Relaxed structures from a DFT study of these cases:
- Cl in place of one Si atom in the top plane of the Ni/Si-terminated NiSi(111) surface; axes b < a < c
- Cl in place of one Si atom 0.3 Å below the Ni/Si-terminated NiSi(111) surface; axes b < a < c
- Cl in place of one Si atom 2.5 Å below the Ni/Si-terminated NiSi(111) surface; axes b < a < c
- Cl in place of one Si atom 4.9 Å below the Ni/Si-terminated NiSi(111) surface; axes b < a < c

They can include metastable forms, forms that only their symmetry keeps from distorting, and reference structures, such as a clean host or a free molecule. Many lattices were held, and may come from another functional. Learned potentials proposed many of the starting structures, and made any amorphous part.

A slab (1 Cl, 36 Ni and 39 Si atoms), relaxed in rev-vdW-DF2 with the first 26 atoms held:
76
Lattice="10.154 0 0 -0.47 7.5943 0 0 0 24.3" pbc="T T F"
Si 8.977 0.833 5.5
Si 3.665 4.63 5.5
Ni 1.128 0.699 5.714
Ni 5.97 4.496 5.714
Si 5.958 2.223 5.849
Si 0.646 6.02 5.849
Si 3.379 1.497 5.925
Si 8.221 5.294 5.925
Ni 8.209 3.022 6.06
Ni 2.897 6.819 6.06
Si 0.36 2.887 6.274
Si 5.202 6.684 6.274
Ni 7.278 0.711 7.01
Ni 1.966 4.508 7.01
Ni 4.285 3.147 7.279
Ni 9.127 6.944 7.279
Si 1.049 0.97 8.015
Si 5.891 4.768 8.015
Ni 3.354 0.836 8.229
Ni 8.196 4.633 8.229
Si 5.605 1.635 8.44
Si 8.184 2.361 8.365
Si 0.293 5.432 8.44
Si 2.872 6.158 8.365
Ni 0.281 3.159 8.575
Ni 5.123 6.956 8.575
Si 2.587 3.024 8.781
Si 7.426 6.816 8.772
Ni 9.503 0.849 9.546
Ni 4.19 4.656 9.556
Ni 6.492 3.295 9.803
Ni 1.186 7.089 9.793
Si 3.247 1.129 10.531
Si 8.088 4.929 10.516
Ni 0.261 4.8 10.741
Ni 5.566 1.011 10.769
Si 7.821 1.781 10.939
Si 0.23 2.528 10.873
Si 5.052 6.333 10.895
Si 2.499 5.579 10.98
Ni 2.48 3.304 11.109
Ni 7.314 7.094 11.089
Si 4.791 3.181 11.332
Si 9.631 6.96 11.295
Ni 1.525 1.002 12.026
Ni 6.377 4.808 12.029
Ni 8.711 3.464 12.266
Ni 3.365 7.262 12.312
Si 5.41 1.281 13.096
Si 0.161 5.092 13.062
Ni 7.715 1.135 13.206
Ni 2.463 4.938 13.309
Si 9.959 1.907 13.441
Si 2.391 2.663 13.415
Si 4.705 5.758 13.445
Si 7.24 6.458 13.418
Ni 4.668 3.489 13.642
Ni 9.482 7.249 13.566
Si 6.997 3.312 13.763
Si 1.658 7.136 13.828
Ni 8.587 4.952 14.523
Ni 3.671 1.202 14.569
Ni 0.643 3.569 14.802
Ni 5.62 7.367 14.841
Si 7.524 1.396 15.601
Si 2.047 5.173 15.642
Ni 9.864 1.36 15.693
Ni 4.44 5.204 15.676
Ni 6.618 3.585 15.948
Si 1.958 2.069 15.955
Si 4.378 2.987 15.965
Si 6.925 5.84 16.011
Si 9.298 6.716 15.955
Ni 1.296 7.362 16.014
Si 8.916 3.383 16.24
Cl 4.018 7.252 16.658

A slab (1 Cl, 36 Ni and 39 Si atoms), relaxed in rev-vdW-DF2 with the first 26 atoms held:
76
Lattice="10.154 0 0 -0.47 7.5943 0 0 0 24.3" pbc="T T F"
Si 8.977 0.833 5.5
Si 3.665 4.63 5.5
Ni 1.128 0.699 5.714
Ni 5.97 4.496 5.714
Si 5.958 2.223 5.849
Si 0.646 6.02 5.849
Si 3.379 1.497 5.925
Si 8.221 5.294 5.925
Ni 8.209 3.022 6.06
Ni 2.897 6.819 6.06
Si 0.36 2.887 6.274
Si 5.202 6.684 6.274
Ni 7.278 0.711 7.01
Ni 1.966 4.508 7.01
Ni 4.285 3.147 7.279
Ni 9.127 6.944 7.279
Si 1.049 0.97 8.015
Si 5.891 4.768 8.015
Ni 3.354 0.836 8.229
Ni 8.196 4.633 8.229
Si 5.605 1.635 8.44
Si 8.184 2.361 8.365
Si 0.293 5.432 8.44
Si 2.872 6.158 8.365
Ni 0.281 3.159 8.575
Ni 5.123 6.956 8.575
Si 2.585 3.019 8.771
Si 7.425 6.816 8.777
Ni 9.499 0.851 9.546
Ni 4.192 4.659 9.551
Ni 6.494 3.294 9.797
Ni 1.178 7.094 9.792
Si 3.24 1.125 10.535
Si 8.076 4.937 10.529
Ni 5.562 1 10.764
Ni 0.249 4.791 10.751
Si 7.811 1.774 10.938
Si 0.22 2.517 10.89
Si 2.499 5.586 10.941
Si 5.049 6.327 10.909
Ni 2.465 3.3 11.074
Ni 7.309 7.095 11.099
Si 4.783 3.17 11.291
Si 9.632 6.969 11.305
Ni 6.359 4.829 12.049
Ni 1.539 1.009 12.059
Ni 8.669 3.455 12.268
Ni 3.37 7.255 12.322
Si 5.409 1.27 13.107
Si 0.116 5.052 13.076
Ni 7.731 1.16 13.218
Ni 2.41 4.911 13.182
Si 2.411 2.663 13.423
Si 7.228 6.478 13.424
Si 9.986 1.953 13.459
Ni 4.635 3.476 13.532
Si 4.617 5.75 13.578
Ni 9.49 7.249 13.571
Si 6.962 3.341 13.795
Si 1.665 7.067 13.806
Ni 3.661 1.165 14.61
Ni 8.576 4.989 14.56
Ni 5.603 7.399 14.839
Ni 0.81 3.595 14.872
Si 7.577 1.377 15.607
Si 2.385 5.241 15.601
Ni 9.919 1.337 15.661
Ni 4.703 4.95 15.711
Si 4.895 2.661 15.766
Ni 1.29 7.288 15.942
Ni 6.898 3.625 16.03
Si 6.853 5.918 16.042
Si 9.275 6.718 15.97
Si 1.989 1.978 16.071
Si 9.114 3.365 16.202
Cl 2.437 2.452 18.089

A slab (1 Cl, 36 Ni and 39 Si atoms), relaxed in rev-vdW-DF2 with the first 26 atoms held:
76
Lattice="10.154 0 0 -0.47 7.5943 0 0 0 24.3" pbc="T T F"
Si 8.977 0.833 5.5
Si 3.665 4.63 5.5
Ni 1.128 0.699 5.714
Ni 5.97 4.496 5.714
Si 5.958 2.223 5.849
Si 0.646 6.02 5.849
Si 3.379 1.497 5.925
Si 8.221 5.294 5.925
Ni 8.209 3.022 6.06
Ni 2.897 6.819 6.06
Si 0.36 2.887 6.274
Si 5.202 6.684 6.274
Ni 7.278 0.711 7.01
Ni 1.966 4.508 7.01
Ni 4.285 3.147 7.279
Ni 9.127 6.944 7.279
Si 1.049 0.97 8.015
Si 5.891 4.768 8.015
Ni 3.354 0.836 8.229
Ni 8.196 4.633 8.229
Si 5.605 1.635 8.44
Si 8.184 2.361 8.365
Si 0.293 5.432 8.44
Si 2.872 6.158 8.365
Ni 0.281 3.159 8.575
Ni 5.123 6.956 8.575
Si 2.584 3.021 8.772
Si 7.427 6.816 8.77
Ni 9.503 0.853 9.554
Ni 4.191 4.655 9.551
Ni 6.495 3.296 9.8
Ni 1.166 7.09 9.801
Si 3.222 1.133 10.526
Si 8.09 4.931 10.529
Ni 5.548 1.001 10.74
Ni 0.253 4.807 10.794
Si 7.802 1.772 10.941
Si 0.208 2.529 10.903
Si 2.502 5.584 10.932
Si 5.048 6.329 10.893
Ni 2.464 3.305 11.085
Ni 7.299 7.096 11.083
Si 4.781 3.171 11.297
Si 9.615 6.978 11.321
Ni 1.514 1.016 12.047
Ni 6.369 4.821 12.03
Ni 8.675 3.44 12.28
Ni 3.359 7.264 12.283
Si 5.413 1.288 13.06
Si 0.078 5.089 13.136
Ni 7.723 1.139 13.237
Ni 2.401 4.932 13.188
Si 2.357 2.675 13.409
Si 7.267 6.472 13.409
Si 9.953 1.926 13.523
Si 4.647 5.739 13.458
Ni 4.613 3.462 13.565
Ni 9.473 7.255 13.582
Si 6.941 3.32 13.769
Si 1.628 7.098 13.797
Ni 3.704 1.157 14.552
Ni 8.494 4.922 14.577
Ni 5.508 7.424 14.841
Ni 0.689 3.607 14.892
Si 7.495 1.428 15.596
Si 2.232 5.168 15.576
Ni 4.581 5.134 15.67
Ni 9.892 1.342 15.785
Si 4.554 2.889 15.934
Si 6.79 5.883 15.865
Si 2.135 2.189 15.991
Ni 6.71 3.623 15.99
Ni 1.446 7.472 16.003
Si 8.986 3.371 16.249
Si 3.671 7.156 16.278
Cl -0.439 7.197 17.16

A slab (1 Cl, 36 Ni and 39 Si atoms), relaxed in rev-vdW-DF2 with the first 26 atoms held:
76
Lattice="10.154 0 0 -0.47 7.5943 0 0 0 24.3" pbc="T T F"
Si 8.977 0.833 5.5
Si 3.665 4.63 5.5
Ni 1.128 0.699 5.714
Ni 5.97 4.496 5.714
Si 5.958 2.223 5.849
Si 0.646 6.02 5.849
Si 3.379 1.497 5.925
Si 8.221 5.294 5.925
Ni 8.209 3.022 6.06
Ni 2.897 6.819 6.06
Si 0.36 2.887 6.274
Si 5.202 6.684 6.274
Ni 7.278 0.711 7.01
Ni 1.966 4.508 7.01
Ni 4.285 3.147 7.279
Ni 9.127 6.944 7.279
Si 1.049 0.97 8.015
Si 5.891 4.768 8.015
Ni 3.354 0.836 8.229
Ni 8.196 4.633 8.229
Si 5.605 1.635 8.44
Si 8.184 2.361 8.365
Si 0.293 5.432 8.44
Si 2.872 6.158 8.365
Ni 0.281 3.159 8.575
Ni 5.123 6.956 8.575
Si 2.582 3.021 8.774
Si 7.427 6.819 8.775
Ni 4.187 4.652 9.541
Ni 9.503 0.854 9.559
Ni 6.504 3.299 9.8
Ni 1.168 7.09 9.803
Si 3.233 1.137 10.52
Si 8.087 4.937 10.533
Ni 5.554 0.998 10.73
Ni 0.25 4.804 10.778
Si 0.221 2.533 10.889
Si 2.498 5.578 10.936
Si 5.051 6.325 10.886
Si 7.804 1.77 10.959
Ni 2.474 3.304 11.094
Ni 7.301 7.097 11.093
Si 4.79 3.173 11.286
Si 9.618 6.976 11.334
Ni 1.529 1.022 12.036
Ni 6.374 4.826 12.053
Ni 8.691 3.452 12.274
Ni 3.349 7.259 12.273
Si 5.441 1.28 13.049
Si 0.065 5.11 13.119
Ni 2.397 4.948 13.208
Ni 7.758 1.147 13.254
Si 2.356 2.691 13.437
Si 4.644 5.743 13.446
Si 9.994 1.919 13.468
Ni 4.63 3.474 13.543
Si 7.243 6.489 13.46
Ni 9.476 7.244 13.607
Si 6.951 3.305 13.747
Si 1.624 7.116 13.791
Ni 3.72 1.197 14.506
Ni 8.462 4.936 14.585
Ni 0.657 3.642 14.842
Ni 5.485 7.391 14.844
Ni 9.744 1.279 15.628
Si 7.335 1.434 15.627
Si 2.185 5.154 15.625
Ni 4.531 5.159 15.686
Si 4.398 2.929 15.918
Ni 6.597 3.61 15.92
Si 1.922 2.036 15.975
Si 6.767 5.871 15.988
Ni 1.336 7.377 15.952
Si 8.892 3.285 16.119
Si 3.565 7.171 16.171
Cl 7.698 6.579 17.755

A slab (1 Cl, 36 Ni and 39 Si atoms), relaxed in rev-vdW-DF2 with the first 26 atoms held:
76
Lattice="10.154 0 0 -0.47 7.5943 0 0 0 24.3" pbc="T T F"
Si 8.977 0.833 5.5
Si 3.665 4.63 5.5
Ni 1.128 0.699 5.714
Ni 5.97 4.496 5.714
Si 5.958 2.223 5.849
Si 0.646 6.02 5.849
Si 3.379 1.497 5.925
Si 8.221 5.294 5.925
Ni 8.209 3.022 6.06
Ni 2.897 6.819 6.06
Si 0.36 2.887 6.274
Si 5.202 6.684 6.274
Ni 7.278 0.711 7.01
Ni 1.966 4.508 7.01
Ni 4.285 3.147 7.279
Ni 9.127 6.944 7.279
Si 1.049 0.97 8.015
Si 5.891 4.768 8.015
Ni 3.354 0.836 8.229
Ni 8.196 4.633 8.229
Si 5.605 1.635 8.44
Si 8.184 2.361 8.365
Si 0.293 5.432 8.44
Si 2.872 6.158 8.365
Ni 0.281 3.159 8.575
Ni 5.123 6.956 8.575
Si 2.583 3.018 8.773
Si 7.425 6.821 8.771
Ni 9.499 0.851 9.549
Ni 4.192 4.634 9.541
Ni 6.491 3.295 9.816
Ni 1.184 7.092 9.821
Si 3.231 1.148 10.516
Si 8.082 4.95 10.514
Ni 0.253 4.807 10.749
Ni 5.553 1.022 10.774
Si 7.804 1.765 10.943
Si 0.19 2.539 10.883
Si 2.512 5.545 10.929
Si 5.077 6.313 10.864
Ni 2.46 3.294 11.1
Ni 7.302 7.099 11.091
Si 4.781 3.182 11.339
Si 9.619 6.977 11.333
Ni 1.472 1.073 12.023
Ni 6.38 4.821 12.04
Ni 3.437 7.219 12.179
Ni 8.652 3.465 12.253
Si 5.394 1.283 13.132
Si 0.065 5.033 13.056
Ni 7.701 1.153 13.233
Ni 2.41 4.93 13.283
Si 2.411 2.706 13.449
Si 7.224 6.479 13.422
Si 9.95 1.987 13.49
Si 4.698 5.75 13.47
Ni 4.663 3.481 13.628
Ni 9.399 7.269 13.615
Si 6.986 3.338 13.794
Cl 1.779 7.211 13.772
Ni 8.573 5.009 14.594
Ni 3.774 1.306 14.8
Ni 0.712 3.682 14.886
Ni 5.551 7.436 14.893
Si 7.54 1.429 15.635
Ni 9.914 1.394 15.7
Ni 4.645 5.21 15.737
Si 2.293 5.112 15.803
Si 1.972 2.135 16.027
Si 4.545 3.012 16.04
Ni 6.729 3.661 15.985
Si 6.917 5.948 16.039
Si 9.303 6.767 16.009
Ni 1.386 7.42 16.154
Si 8.973 3.391 16.288
Si 3.666 7.143 16.334

A slab (1 Cl, 36 Ni and 39 Si atoms), relaxed in rev-vdW-DF2 with the first 26 atoms held:
76
Lattice="10.154 0 0 -0.47 7.5943 0 0 0 24.3" pbc="T T F"
Si 8.977 0.833 5.5
Si 3.665 4.63 5.5
Ni 1.128 0.699 5.714
Ni 5.97 4.496 5.714
Si 5.958 2.223 5.849
Si 0.646 6.02 5.849
Si 3.379 1.497 5.925
Si 8.221 5.294 5.925
Ni 8.209 3.022 6.06
Ni 2.897 6.819 6.06
Si 0.36 2.887 6.274
Si 5.202 6.684 6.274
Ni 7.278 0.711 7.01
Ni 1.966 4.508 7.01
Ni 4.285 3.147 7.279
Ni 9.127 6.944 7.279
Si 1.049 0.97 8.015
Si 5.891 4.768 8.015
Ni 3.354 0.836 8.229
Ni 8.196 4.633 8.229
Si 5.605 1.635 8.44
Si 8.184 2.361 8.365
Si 0.293 5.432 8.44
Si 2.872 6.158 8.365
Ni 0.281 3.159 8.575
Ni 5.123 6.956 8.575
Si 2.583 3.025 8.779
Si 7.421 6.824 8.791
Ni 9.455 0.901 9.528
Ni 4.201 4.643 9.554
Ni 6.476 3.288 9.807
Ni 1.26 7.066 9.766
Si 3.242 1.156 10.543
Si 8.027 4.885 10.52
Ni 5.536 1.014 10.756
Ni 0.234 4.78 10.8
Si 0.213 2.555 10.918
Si 2.534 5.548 10.938
Si 5.04 6.33 10.896
Si 7.786 1.784 10.97
Ni 2.463 3.291 11.11
Ni 7.207 7.078 11.109
Si 4.78 3.178 11.338
Cl -0.418 7.081 11.284
Ni 6.358 4.823 12.076
Ni 1.567 1.092 12.158
Ni 8.686 3.492 12.295
Ni 3.358 7.259 12.284
Si 5.436 1.281 13.09
Ni 7.745 1.144 13.238
Si 0.132 5.012 13.2
Ni 2.417 4.953 13.226
Si 2.408 2.708 13.489
Si 4.651 5.77 13.522
Si 7.229 6.484 13.457
Si 9.957 1.968 13.585
Ni 4.672 3.486 13.619
Si 6.988 3.313 13.805
Ni 9.482 7.255 13.761
Si 1.671 7.115 13.855
Ni 3.741 1.182 14.576
Ni 8.548 4.981 14.617
Ni 5.571 7.421 14.908
Ni 0.746 3.608 14.971
Si 7.572 1.395 15.655
Si 2.258 5.196 15.67
Ni 4.632 5.177 15.748
Ni 9.949 1.402 15.837
Si 4.49 2.939 15.984
Ni 6.7 3.618 15.995
Si 9.322 6.75 16.038
Si 2.111 2.095 16.091
Si 6.902 5.913 16.069
Ni 1.4 7.408 16.055
Si 8.961 3.393 16.321
Si 3.667 7.183 16.288
